Relaxed structures: Fm-3m KBr(100) on Pmn21 Ag3PS4(100)

2 cells of KBr(100) on 1 of Ag3PS4(100), with [010] along [001]; the film is strained by +4.7% and −0.9% in the plane and −0.1% along its normal. The learned potential PET-MAD placed the film on the substrate, for up to three pairs of terminations. DFT then relaxed up to 6 Å on each side of the interface, with the rest of the substrate held and the rest of the film rigid, and the same atoms of each slab alone.

The interface (18 Ag, 12 Br, 12 K, 6 P and 24 S atoms), relaxed in r2SCAN+rVV10:
72
Lattice="6.4887 0 0 0 6.8547 0 0 0 56" pbc="T T F"
S 2.306 4.721 7.513
Ag 2.639 2.482 8.127
S 5.258 5.432 8.845
P 3.236 5.496 9.135
S 2.385 0.536 9.394
Ag 6.286 0.552 9.813
S 2.688 4.559 10.918
Ag 3.548 2.122 10.977
Ag 0.139 4.883 11.086
S 5.987 2.406 11.401
P 0.167 1.339 13.055
S 2.207 1.321 13.055
Ag 3.223 5.852 13.055
S 5.789 6.331 13.055
S 6.021 2.363 14.729
Ag 0.337 4.81 14.741
Ag 3.581 2.045 15.146
S 2.776 4.492 15.158
S 2.545 0.523 16.833
Ag 6.468 1.003 16.833
P 3.411 5.516 16.833
S 5.451 5.534 16.833
Ag 3.581 2.045 18.52
S 2.776 4.492 18.508
S 6.021 2.363 18.936
Ag 0.337 4.81 18.925
P 0.167 1.339 20.612
S 2.207 1.321 20.612
Ag 3.223 5.852 20.612
S 5.789 6.331 20.612
S 6.021 2.363 22.287
Ag 0.337 4.81 22.298
Ag 3.581 2.045 22.703
S 2.776 4.492 22.715
Ag 0.126 0.819 24.236
S 5.459 5.437 24.411
P 3.421 5.498 24.404
S 2.658 0.562 24.481
S 2.722 4.504 26.09
S 6.045 2.213 26.304
Ag 3.483 2.089 26.439
Ag 0.239 4.696 26.554
Ag 3.193 6.376 27.707
P 6.483 1.401 28.156
S 5.726 6.289 28.202
S 2.006 1.481 28.604
S 5.445 2.399 29.547
Ag 0.25 4.557 29.582
K 0.847 0.923 31.956
Br 1.05 4.42 32.105
K 4.227 4.099 32.194
Br 4.062 0.579 32.304
K 4.106 0.763 35.446
Br 0.86 0.862 35.354
Br 4.144 4.182 35.411
K 0.899 4.284 35.427
K 0.878 0.808 38.671
Br 4.123 0.808 38.671
Br 0.878 4.235 38.671
K 4.123 4.235 38.671
Br 0.878 0.808 41.939
K 4.123 0.808 41.939
K 0.878 4.235 41.939
Br 4.123 4.235 41.939
K 0.89 0.816 45.215
Br 4.12 0.804 45.204
Br 0.875 4.231 45.204
K 4.134 4.243 45.215
Br 0.879 0.804 48.48
K 4.124 0.807 48.459
K 0.88 4.234 48.459
Br 4.124 4.232 48.48

The strained slab of Fm-3m KBr(100) alone (12 Br and 12 K atoms), relaxed in r2SCAN+rVV10:
24
Lattice="6.4887 0 0 0 6.8547 0 0 0 30.24" pbc="T T F"
Br 4.119 0.803 6.947
Br 0.874 4.237 6.949
K 0.876 0.806 6.978
K 4.116 4.232 6.974
Br 0.879 0.8 10.226
K 4.134 0.805 10.208
K 0.889 4.243 10.206
Br 4.123 4.238 10.219
K 0.875 0.804 13.484
Br 4.119 0.804 13.484
Br 0.875 4.231 13.484
K 4.119 4.231 13.484
Br 0.875 0.804 16.753
K 4.119 0.804 16.753
K 0.875 4.231 16.753
Br 4.119 4.231 16.753
K 0.886 0.812 20.029
Br 4.116 0.801 20.017
Br 0.872 4.228 20.017
K 4.131 4.239 20.029
Br 0.876 0.801 23.293
K 4.121 0.803 23.273
K 0.876 4.231 23.273
Br 4.12 4.228 23.293
